Relaxed structures from a DFT study of interstitial H in amorphous InGaZnO4 (cooled at 3 K/ps)

They can include metastable forms and reference structures, such as a clean host or a free molecule. Learned potentials proposed many of the starting structures, and made any amorphous part.

A periodic cell (Ga24HIn24O96Zn24, charge -1), relaxed in HSE06:
169
Lattice="12.7568 0 0 0 12.7568 0 0 0 12.7568" pbc="T T T"
O 12.321 8.246 0.101
Zn 2.523 10.658 0.061
O 9.608 1.146 0.186
O 4.957 3.951 0.346
O 4.819 10.367 0.295
O 2.519 8.63 0.391
O 9.806 10.457 0.443
O 5.169 7.352 0.521
O 1.67 5.415 0.613
O 5.154 0.784 0.721
Ga 8.553 8.933 0.656
Zn 12.58 4.709 0.994
O 9.542 7.412 0.982
Ga 4.25 8.783 1.062
Zn 5.256 5.63 1.234
In 11.837 10.113 1.154
In 6.211 11.686 1.229
O 11.767 2.962 1.297
Ga 8.426 4.365 1.323
O 2.567 2.376 1.436
Zn 5.778 2.542 1.428
In 1.142 7.415 1.453
Zn 12.454 1.002 1.576
O 2.427 11.785 1.721
O 7.137 5.566 1.759
Zn 8.918 1.275 1.975
O 7.635 2.788 1.977
Zn 2.583 4.3 1.998
O 7.701 9.68 2.109
O 12.243 6.173 2.236
O 11.441 12.082 2.189
O 7.86 12.457 2.371
In 3.588 0.76 2.45
O 9.752 4.746 2.538
O 0.546 9.26 2.561
In 9.332 10.992 2.659
O 10.649 9.302 2.824
O 4.176 5.268 2.888
In 10.304 6.839 2.86
O 3.83 9.016 2.893
O 5.062 12.064 3.002
O 4.937 2.331 3.179
In 11.124 3.252 3.296
O 2.076 6.856 3.264
In 1.971 10.571 3.311
O 12.601 1.422 3.5
O 1.354 3.906 3.521
Ga 7.092 6.101 3.513
Ga 3.911 7.186 3.663
O 5.817 7.391 3.749
O 9.615 1.919 3.75
O 8.526 7.169 3.893
Zn 7.824 2.868 4.037
Ga 4.804 3.917 4.011
Zn 7.366 8.802 3.998
Zn 4.799 10.355 4.009
Zn 6.695 12.464 4.042
Ga 12.04 9.304 4.052
Ga 11.738 12.486 4.093
In 0.538 5.746 4.216
O 2.596 0.951 4.392
Ga 1.3 2.294 4.398
O 6.605 4.456 4.404
O 11.938 7.399 4.504
O 0.131 11.018 4.465
O 9.935 11.748 4.508
O 6.611 10.543 4.582
O 11.646 4.523 4.793
O 7.379 1.209 5.037
O 3.124 10.687 5.045
O 3.654 3.941 5.446
O 3.68 7.159 5.504
In 9.363 0.736 5.706
O 11.17 9.453 5.748
O 11.434 0.647 5.753
Zn 10.304 4.785 6.1
O 0.904 2.514 6.209
O 8.707 3.556 6.21
Ga 3.122 5.56 6.189
Ga 11.224 7.67 6.183
O 8.192 9.141 6.169
In 3.005 12.54 6.159
Zn 9.62 10.55 6.277
Zn 6.955 4.511 6.428
O 1.295 5.684 6.405
O 9.779 6.606 6.398
O 5.165 12.337 6.462
Zn 6.263 1.195 6.575
O 1.12 8.894 6.555
In 3.131 9.224 6.75
In 6.614 10.504 6.726
O 6.95 6.355 6.806
O 5.161 9.083 6.797
O 8.246 11.961 6.823
Ga 12.736 1.078 6.948
Zn 5.273 7.21 6.934
In 12.718 10.555 6.88
O 1.048 12.335 6.868
Ga 8.306 7.524 7.03
Zn 3.847 2.839 7.071
O 5.849 3.049 7.156
Zn 0.731 4.034 7.445
O 4.303 5.615 7.599
O 10.898 11.171 7.739
O 3.393 1.119 7.92
O 9.733 1.313 7.931
Ga 9.29 3.103 7.922
O 10.904 3.982 7.863
O 11.848 7.522 7.863
In 1.03 7.154 8.149
O 3.206 11.025 8.067
O 2.573 3.646 8.389
O 2.928 7.863 8.374
O 6.527 0.994 8.611
In 4.835 12.345 8.63
O 12.61 1.597 8.694
O 8.675 7.96 8.764
O 6.522 10.984 8.894
In 8.189 12.4 8.864
Ga 6.404 2.788 8.989
O 0.353 5.085 9.12
Zn 10.47 7.386 9.141
O 8.047 3.611 9.183
Ga 3.745 4.896 9.152
O 0.314 10.365 9.163
Ga 2.001 11.096 9.422
Ga 10.893 1.256 9.544
In 2.02 1.913 9.533
Ga 11.082 10.729 9.488
Ga 11.453 4.43 9.621
O 5.071 3.788 9.763
O 10.192 5.693 10.041
O 9.219 10.915 10.05
O 1.629 12.696 10.229
Zn 8.735 9.039 10.32
O 11.081 9.033 10.316
O 9.059 0.838 10.357
O 1.144 7.376 10.408
In 3.252 7.997 10.432
O 10.979 2.853 10.502
O 5.192 8.561 10.546
O 11.409 12.399 10.539
Zn 8.496 5.027 10.615
O 3.317 5.823 10.638
O 4.774 12.188 10.69
O 2.435 9.988 10.861
O 1.318 3.234 11.145
In 0.334 9.142 11.058
In 5.936 10.427 11.062
In 1.289 5.333 11.194
O 3.424 1.791 11.264
O 6.402 2.256 11.275
O 6.774 5.532 11.27
H 9.321 7.501 11.286
Ga 0.27 12.477 11.438
Ga 5.687 4.064 11.476
Zn 8.299 2.097 11.646
Zn 6.263 7.353 11.646
Ga 5.005 0.97 11.653
O 7.529 8.923 11.871
In 9.272 12.064 11.889
O 11.998 5.271 11.953
In 10.798 6.937 12.105
O 7.2 11.784 12.142
Zn 10.744 2.899 12.416
O 8.943 3.904 12.353
O 0.324 10.875 12.364
Ga 2.066 2.19 12.466
O 0.606 0.988 12.671

A periodic cell (Ga24HIn24O96Zn24, charge -1), relaxed in r2SCAN:
169
Lattice="12.7568 0 0 0 12.7568 0 0 0 12.7568" pbc="T T T"
Zn 2.509 10.679 0.073
O 9.585 1.133 0.205
O 12.389 8.262 0.224
O 4.821 10.378 0.333
O 4.957 3.924 0.383
O 2.514 8.668 0.409
Ga 8.54 9.008 0.416
O 9.855 10.448 0.435
O 5.207 7.355 0.5
O 9.489 7.411 0.618
O 5.194 0.777 0.718
O 1.635 5.424 0.66
Zn 12.523 4.77 1.013
Ga 4.25 8.761 1.052
Zn 5.296 5.634 1.234
In 11.897 10.154 1.192
In 6.268 11.689 1.239
O 11.789 2.982 1.277
Ga 8.379 4.328 1.317
O 2.609 2.421 1.476
Zn 5.793 2.526 1.471
In 1.171 7.437 1.518
Zn 12.529 1.057 1.552
O 2.452 11.791 1.749
O 7.147 5.565 1.824
Zn 8.967 1.247 2.012
O 7.646 2.747 2.016
O 7.703 9.62 1.971
Zn 2.567 4.344 2.056
O 11.51 12.116 2.084
O 12.197 6.239 2.324
O 9.788 4.761 2.413
O 7.883 12.444 2.397
In 3.59 0.76 2.467
In 10.191 6.884 2.589
O 0.568 9.274 2.629
In 9.308 10.909 2.634
O 10.649 9.166 2.803
O 4.208 5.26 2.895
O 3.852 8.988 2.893
O 5.094 12.084 3.014
O 4.951 2.291 3.22
In 11.138 3.298 3.29
O 2.105 6.814 3.284
In 1.989 10.6 3.369
O 12.598 1.471 3.481
O 1.316 3.926 3.538
Ga 7.104 6.053 3.616
Ga 3.927 7.166 3.667
O 9.654 1.923 3.771
O 5.836 7.371 3.809
O 8.572 7.153 3.85
Zn 4.836 10.343 3.929
Ga 4.806 3.894 4.026
Zn 7.396 8.765 3.96
Zn 6.723 12.481 4.045
Ga 11.728 12.545 3.972
Zn 7.878 2.837 4.091
Ga 12.026 9.222 4.072
In 0.515 5.764 4.323
O 2.587 0.958 4.422
Ga 1.296 2.318 4.42
O 6.62 4.37 4.4
O 0.133 11.119 4.407
O 9.989 11.804 4.374
O 6.652 10.514 4.502
O 11.605 4.537 4.833
O 12.335 7.553 4.919
O 7.43 1.17 5.091
O 3.234 10.702 5.057
O 3.692 3.982 5.488
O 3.667 7.212 5.523
In 9.437 0.646 5.725
O 11.174 9.551 5.712
O 11.532 0.552 5.768
H 0.827 8.513 5.801
O 8.141 9.059 6.116
O 0.899 2.566 6.228
O 8.753 3.596 6.21
Zn 10.328 4.887 6.164
In 3.056 12.54 6.175
Ga 3.117 5.604 6.266
O 1.179 9.31 6.251
Zn 6.946 4.413 6.441
O 1.308 5.62 6.416
O 7.036 6.29 6.376
O 5.233 12.261 6.51
Zn 6.293 1.164 6.609
Zn 9.623 10.345 6.567
In 6.622 10.473 6.65
In 12.555 10.935 6.599
O 9.964 6.69 6.662
Zn 5.408 7.171 6.721
Ga 11.413 7.867 6.669
In 3.191 9.176 6.778
O 8.305 11.849 6.801
O 5.213 9.028 6.946
Ga 12.748 1.153 6.995
Ga 8.307 7.454 6.978
O 1.135 12.436 7.008
Zn 3.859 2.832 7.07
O 5.864 2.996 7.204
Zn 0.726 4.057 7.517
O 4.379 5.703 7.617
O 10.955 11.495 7.812
O 3.467 1.108 7.936
O 9.748 1.343 7.916
Ga 9.294 3.134 7.938
O 10.817 4.144 8.024
O 10.388 8.912 8.021
O 3.194 10.974 8.077
In 0.597 7.128 8.306
O 2.581 7.861 8.296
O 2.589 3.665 8.386
O 6.561 0.9 8.621
O 12.607 1.705 8.728
In 4.864 12.256 8.653
O 8.045 7.638 8.819
In 8.315 12.388 8.822
O 6.686 10.829 8.947
Ga 6.41 2.698 9.065
Ga 3.785 4.914 9.129
O 8.016 3.613 9.189
O 0.308 5.076 9.2
Zn 9.976 7.451 9.194
O 0.194 10.2 9.224
Ga 10.993 10.245 9.217
Ga 1.876 11.052 9.353
In 2.047 1.902 9.538
Ga 10.915 1.264 9.598
Zn 7.987 9.326 9.662
O 5.044 3.742 9.757
Ga 11.393 4.522 9.809
O 9.306 10.783 9.965
O 1.575 12.668 10.164
O 10.076 5.865 10.255
In 3.195 7.997 10.295
O 9.03 0.828 10.351
O 10.898 2.892 10.55
O 1.116 7.332 10.521
O 5.128 8.57 10.51
O 3.374 5.834 10.63
O 11.073 8.663 10.575
Zn 8.414 4.942 10.667
O 4.803 12.153 10.7
O 11.367 12.567 10.75
O 2.425 9.995 10.818
O 6.394 2.229 11.22
O 1.364 3.225 11.162
In 1.359 5.311 11.239
In 0.373 9.148 11.153
In 5.885 10.397 11.177
O 3.448 1.759 11.265
O 6.71 5.5 11.308
Ga 5.615 4.04 11.481
Zn 6.215 7.327 11.548
Ga 0.276 12.506 11.459
O 7.557 8.854 11.624
Ga 5.025 0.945 11.655
Zn 8.261 2.014 11.702
In 9.425 12.027 11.812
O 12.014 5.232 11.894
In 10.961 7.03 11.958
O 7.296 11.704 12.156
O 8.871 3.849 12.349
O 0.392 10.902 12.4
Ga 2.133 2.215 12.498
Zn 10.691 2.841 12.459
O 0.751 0.966 12.71

A periodic cell (Ga24HIn24O96Zn24, charge -1), relaxed in HSE06:
169
Lattice="12.7568 0 0 0 12.7568 0 0 0 12.7568" pbc="T T T"
Zn 2.484 10.672 0.105
O 9.574 1.127 0.194
O 12.4 8.268 0.231
O 4.845 10.377 0.35
O 4.974 3.932 0.359
Ga 8.554 9.011 0.415
O 9.863 10.454 0.428
O 5.194 7.357 0.501
O 2.516 8.682 0.451
O 9.509 7.417 0.604
O 5.192 0.785 0.701
O 1.627 5.437 0.668
Zn 12.514 4.786 1.025
Ga 4.256 8.768 1.065
Zn 5.289 5.636 1.23
In 11.899 10.151 1.194
In 6.256 11.727 1.223
O 11.778 2.99 1.282
Ga 8.374 4.311 1.306
Zn 12.523 1.067 1.547
O 2.623 2.417 1.466
Zn 5.775 2.535 1.466
In 1.173 7.444 1.532
O 7.146 5.55 1.806
O 2.465 11.796 1.781
Zn 8.95 1.239 2.002
O 7.636 2.742 2.013
O 7.749 9.591 1.991
Zn 2.557 4.344 2.059
O 11.518 12.111 2.074
O 12.187 6.259 2.334
O 9.789 4.76 2.378
O 7.886 12.419 2.379
In 3.59 0.772 2.487
In 10.177 6.875 2.567
O 0.571 9.285 2.636
In 9.321 10.9 2.619
O 10.66 9.164 2.791
O 4.207 5.262 2.894
O 3.872 8.982 2.903
O 5.107 12.103 3.006
O 4.941 2.308 3.217
In 11.116 3.301 3.283
O 2.105 6.809 3.285
In 1.967 10.619 3.383
O 12.591 1.476 3.48
O 1.318 3.93 3.548
Ga 7.106 6.042 3.588
Ga 3.928 7.171 3.674
O 9.652 1.923 3.756
O 8.575 7.128 3.837
O 5.841 7.351 3.799
Zn 7.38 8.748 3.935
Zn 4.82 10.371 3.928
Ga 4.809 3.906 4.027
Zn 6.753 12.449 4.039
Ga 11.716 12.554 3.956
Zn 7.875 2.819 4.092
Ga 12.024 9.209 4.064
In 0.51 5.766 4.321
O 9.982 11.816 4.345
O 2.589 0.976 4.431
Ga 1.282 2.321 4.422
O 6.625 4.373 4.395
O 0.117 11.128 4.393
O 6.638 10.496 4.515
O 11.589 4.553 4.801
O 12.368 7.565 4.935
O 7.447 1.146 5.098
O 3.216 10.724 5.054
O 3.713 3.997 5.496
O 3.672 7.214 5.525
In 9.438 0.613 5.731
O 11.174 9.549 5.699
O 11.519 0.552 5.759
H 0.822 8.533 5.811
O 8.133 9.052 6.142
O 0.871 2.567 6.222
O 8.754 3.603 6.211
Zn 10.333 4.889 6.163
In 3.05 12.55 6.178
Ga 3.115 5.612 6.257
O 1.177 9.331 6.252
Zn 6.954 4.417 6.436
O 1.311 5.612 6.402
O 7.019 6.295 6.442
O 5.226 12.249 6.521
Zn 6.299 1.146 6.61
Zn 9.625 10.314 6.596
In 12.55 10.948 6.558
O 9.973 6.698 6.662
Ga 11.423 7.872 6.664
In 6.62 10.46 6.652
Zn 5.39 7.178 6.768
In 3.179 9.196 6.787
O 8.312 11.833 6.816
Ga 12.737 1.15 6.989
Ga 8.313 7.448 6.995
O 5.192 9.042 6.954
O 1.127 12.441 6.973
Zn 3.866 2.838 7.077
O 5.87 2.985 7.197
Zn 0.743 4.063 7.513
O 4.336 5.715 7.638
O 10.983 11.485 7.795
O 3.466 1.1 7.929
O 9.749 1.338 7.914
Ga 9.294 3.123 7.928
O 10.815 4.132 8.014
O 10.417 8.916 8.021
O 3.18 10.982 8.093
In 0.597 7.132 8.324
O 2.562 7.893 8.3
O 2.587 3.643 8.397
O 6.556 0.894 8.619
In 4.86 12.25 8.648
O 12.606 1.686 8.725
O 8.084 7.647 8.834
In 8.299 12.377 8.828
O 6.694 10.825 8.951
Ga 6.409 2.694 9.052
Ga 3.769 4.898 9.14
O 8.018 3.597 9.18
O 0.304 5.08 9.202
Zn 10.006 7.453 9.202
Ga 11.011 10.251 9.207
O 0.187 10.215 9.284
Ga 1.878 11.043 9.381
In 2.041 1.892 9.541
Ga 10.915 1.262 9.596
Zn 7.996 9.332 9.68
O 5.05 3.744 9.751
Ga 11.391 4.514 9.787
O 9.33 10.788 9.958
O 1.568 12.666 10.167
O 9.029 0.81 10.339
O 10.094 5.852 10.254
In 3.193 7.997 10.281
O 10.903 2.891 10.542
O 1.119 7.335 10.526
O 5.115 8.58 10.524
O 3.348 5.841 10.617
O 11.08 8.64 10.583
Zn 8.422 4.943 10.65
O 4.828 12.153 10.688
O 2.423 9.98 10.832
O 11.364 12.585 10.766
O 6.389 2.226 11.207
O 1.39 3.234 11.163
In 0.374 9.142 11.165
In 5.88 10.396 11.192
O 3.437 1.735 11.254
In 1.351 5.315 11.251
O 6.716 5.508 11.282
Ga 5.642 4.042 11.467
Ga 0.272 12.504 11.463
Ga 5.021 0.949 11.641
Zn 6.211 7.334 11.557
O 7.554 8.864 11.637
Zn 8.261 2.006 11.679
In 9.426 12.027 11.807
O 12.022 5.245 11.91
In 10.979 7.029 11.958
O 7.302 11.691 12.159
O 8.857 3.837 12.338
O 0.392 10.901 12.407
Ga 2.137 2.207 12.493
Zn 10.682 2.84 12.456
O 0.752 0.967 12.707
